Relaxed crystal structures

RbPaS3 (P63/mmc), relaxed in r2SCAN+rVV10:
{"group": "P6_3/mmc", "cell": {"a": 7.42, "c": 12.93}, "sites": [["Rb", "2a", 0, 0, 0], ["Rb", "2c", "1/3", "2/3", 0.25], ["Pa", "4f", "1/3", "2/3", 0.6147], ["S", "6g", 0.5, 0, 0], ["S", "6h", 0.8217, 0.6434, 0.25]]}

RbTaS3 (Cmc21), relaxed in r2SCAN+rVV10:
{"group": "Cmc2_1", "cell": {"a": 7.065, "b": 12.206, "c": 5.969}, "sites": [["Rb", "4a", 0, 0.3413, 0.99], ["Ta", "4a", 0, 0.0264, 0.7725], ["S", "4a", 0, 0.1532, 0.4694], ["S", "8b", 0.2405, 0.0871, 0.9955]]}

RbTaS3 (Pnma), relaxed in r2SCAN+rVV10:
{"group": "Pnma", "cell": {"a": 9.314, "b": 3.54, "c": 14.871}, "sites": [["Rb", "4c", 0.4502, 0.25, 0.8322], ["Ta", "4c", 0.1606, 0.25, 0.0685], ["S", "4c", 0.26, 0.25, 0.2047], ["S", "4c", 0.1956, 0.25, 0.4983], ["S", "4c", 0.0209, 0.25, 0.9039]]}

RbTaS3 (Pnma), relaxed in r2SCAN+rVV10:
{"group": "Pnma", "cell": {"a": 6.15, "b": 6.97, "c": 12.613}, "sites": [["Rb", "4c", 0.8094, 0.25, 0.5743], ["Ta", "4c", 0.474, 0.25, 0.2921], ["S", "4c", 0.3156, 0.25, 0.4493], ["S", "8d", 0.2711, 0.0148, 0.197]]}
